Relaxed surfaces of Ti7WN8 (Fm-3m)

Miller indices refer to the conventional cell with roughly a = 8.5 Å. A slab's termination, or an adsorbate's site, needn't be the most stable one. Unless it was free, the lattice is the bulk crystal's, which may come from another functional.

A (100) slab with Cl added as an adsorbate (ClN16Ti14W2), relaxed in RPBE with the first 16 atoms held:
33
Lattice="6.0577 0 0 0 6.0577 0 0 0 21.1833" pbc="T T F"
N 0 0 5.997
N 3.029 0 6.103
N 0 3.029 6.103
N 3.029 3.029 6.137
Ti 1.492 1.492 6.266
Ti 4.566 1.492 6.266
Ti 1.492 4.566 6.266
Ti 4.566 4.566 6.266
W 0 0 8.28
Ti 3.029 0 8.28
N 1.527 1.527 8.28
N 4.53 1.527 8.28
Ti 0 3.029 8.28
Ti 3.029 3.029 8.28
N 1.527 4.53 8.28
N 4.53 4.53 8.28
N 3.029 3.03 10.369
N 0 0 10.457
N 3.029 0 10.46
Ti 1.557 1.557 10.457
Ti 4.501 1.557 10.457
N 0 3.029 10.46
Ti 1.556 4.501 10.456
Ti 4.501 4.501 10.456
Ti 0 0.003 12.462
Ti 0 3.03 12.478
Ti 3.029 6.056 12.478
N 1.493 1.492 12.608
N 4.565 1.492 12.608
W 3.029 3.024 12.553
N 1.493 4.564 12.605
N 4.564 4.564 12.605
Cl 3.029 3.028 14.967

A (100) slab with Cl added as an adsorbate (ClN16Ti14W2), relaxed in RPBE with the first 16 atoms held:
33
Lattice="6.0577 0 0 0 6.0577 0 0 0 21.1833" pbc="T T F"
N 0 0 5.997
N 3.029 0 6.103
N 0 3.029 6.103
N 3.029 3.029 6.137
Ti 1.492 1.492 6.266
Ti 4.566 1.492 6.266
Ti 1.492 4.566 6.266
Ti 4.566 4.566 6.266
W 0 0 8.28
Ti 3.029 0 8.28
N 1.527 1.527 8.28
N 4.53 1.527 8.28
Ti 0 3.029 8.28
Ti 3.029 3.029 8.28
N 1.527 4.53 8.28
N 4.53 4.53 8.28
N 3.027 3.027 10.36
N 3.028 0 10.458
Ti 1.513 1.513 10.452
Ti 4.543 1.514 10.455
N 0 3.028 10.458
Ti 1.514 4.543 10.455
Ti 4.542 4.542 10.458
N 6.057 6.057 10.461
W 3.034 3.034 12.383
Ti 3.026 0.003 12.476
Ti 0.003 3.026 12.476
N 1.524 1.524 12.612
N 4.535 1.522 12.616
N 1.522 4.535 12.616
N 4.537 4.537 12.621
Ti 6.049 6.049 12.764
Cl 0.004 0.004 15.093
